Relaxed surfaces of MnVO2 (R-3m)

Miller indices refer to the conventional cell with roughly a = 3.1 Å, c = 15.3 Å. A slab's termination, or an adsorbate's site, needn't be the most stable one. Unless it was free, the lattice is the bulk crystal's, which may come from another functional.

A (10-14) slab with CO added as an adsorbate (1 C, 8 Mn, 17 O and 8 V atoms), relaxed in r2SCAN with the first 16 atoms held:
34
Lattice="6.1067 0 0 0 6.1822 0 0 0 21.1372" pbc="T T F"
Mn 3.11 0.019 6.072
O 1.592 1.549 6.096
O 4.652 1.551 6.053
V 0.061 3.088 6.111
Mn 3.11 3.11 6.072
O 1.592 4.64 6.096
O 4.652 4.643 6.053
V 0.061 6.179 6.111
Mn 4.678 1.486 8.217
V 1.64 1.553 8.233
O 0.147 3.085 8.193
V 1.64 4.644 8.233
Mn 4.678 4.578 8.217
O 0.147 6.177 8.193
O 3.128 3.088 8.258
O 3.128 6.179 8.258
V 3.209 0.015 10.41
Mn 0.165 0.059 10.387
O 1.716 1.559 10.376
Mn 0.133 3.132 10.414
V 3.204 3.089 10.4
O 1.716 4.644 10.371
O 4.685 4.654 10.447
O 4.702 1.566 10.511
O 0.155 0.022 12.514
O 3.229 0.026 12.519
O 0.157 3.102 12.543
O 3.228 3.107 12.507
Mn 1.699 4.633 12.543
V 4.752 4.667 12.532
Mn 1.697 1.547 12.57
V 4.732 1.565 12.694
C 4.753 1.568 14.693
O 4.774 1.587 15.841

A (10-14) slab with CO added as an adsorbate (1 C, 8 Mn, 17 O and 8 V atoms, net moment 4 μB), relaxed in r2SCAN with the first 16 atoms held:
34
Lattice="6.1067 0 0 0 6.1822 0 0 0 21.1372" pbc="T T F"
Mn 3.11 0.019 6.072
O 1.592 1.549 6.096
O 4.652 1.551 6.053
V 0.061 3.088 6.111
Mn 3.11 3.11 6.072
O 1.592 4.64 6.096
O 4.652 4.643 6.053
V 0.061 6.179 6.111
Mn 4.678 1.486 8.217
V 1.64 1.553 8.233
O 0.147 3.085 8.193
V 1.64 4.644 8.233
Mn 4.678 4.578 8.217
O 0.147 6.177 8.193
O 3.128 3.088 8.258
O 3.128 6.179 8.258
O 4.65 1.527 10.333
Mn 0.195 0.035 10.386
O 1.702 1.544 10.382
V 3.176 3.07 10.381
O 4.665 4.641 10.432
O 1.76 4.684 10.422
V 3.199 0.012 10.464
Mn 0.241 3.229 10.453
V 4.643 1.531 12.301
O 3.148 3.093 12.44
O 0.086 0.017 12.454
O 3.237 0.093 12.502
O 6.041 2.932 12.504
V 4.692 4.639 12.532
Mn 1.601 1.573 12.658
Mn 1.689 4.651 12.749
C 1.625 4.607 14.489
O 1.574 4.576 15.658

A (10-14) slab (8 Mn, 16 O and 8 V atoms), relaxed in r2SCAN with the first 16 atoms held:
32
Lattice="6.1067 0 0 0 6.1822 0 0 0 21.1372" pbc="T T F"
Mn 3.11 0.019 6.072
O 1.592 1.549 6.096
O 4.652 1.551 6.053
V 0.061 3.088 6.111
Mn 3.11 3.11 6.072
O 1.592 4.64 6.096
O 4.652 4.643 6.053
V 0.061 6.179 6.111
Mn 4.678 1.486 8.217
V 1.64 1.553 8.233
O 0.147 3.085 8.193
V 1.64 4.644 8.233
Mn 4.678 4.578 8.217
O 0.147 6.177 8.193
O 3.128 3.088 8.258
O 3.128 6.179 8.258
V 3.209 0.005 10.404
Mn 0.168 0.067 10.418
O 1.721 1.56 10.377
O 4.704 1.56 10.443
V 3.212 3.093 10.404
Mn 0.168 3.16 10.417
O 1.723 4.649 10.377
O 4.701 4.653 10.441
O 3.262 0.01 12.539
V 4.791 1.561 12.524
O 3.262 3.101 12.54
V 4.792 4.652 12.521
O 0.199 0.007 12.579
Mn 1.74 1.539 12.563
O 0.2 3.098 12.579
Mn 1.742 4.629 12.564

A (10-14) slab (8 Mn, 16 O and 8 V atoms), relaxed in HSE06+D4 with the first 16 atoms held:
32
Lattice="6.1067 0 0 0 6.1822 0 0 0 21.1372" pbc="T T F"
Mn 3.11 0.019 6.072
O 1.592 1.549 6.096
O 4.652 1.551 6.053
V 0.061 3.088 6.111
Mn 3.11 3.11 6.072
O 1.592 4.64 6.096
O 4.652 4.643 6.053
V 0.061 6.179 6.111
Mn 4.678 1.486 8.217
V 1.64 1.553 8.233
O 0.147 3.085 8.193
V 1.64 4.644 8.233
Mn 4.678 4.578 8.217
O 0.147 6.177 8.193
O 3.128 3.088 8.258
O 3.128 6.179 8.258
Mn 0.143 0.026 10.403
O 1.689 1.535 10.378
O 4.683 1.538 10.425
Mn 0.143 3.117 10.403
V 3.184 3.07 10.398
O 1.689 4.626 10.378
O 4.683 4.629 10.425
V 3.184 6.161 10.398
O 3.215 0 12.546
V 4.737 1.551 12.519
O 3.215 3.091 12.546
V 4.737 4.643 12.519
Mn 1.692 1.529 12.563
O 0.147 3.087 12.578
Mn 1.692 4.62 12.563
O 0.147 6.178 12.578
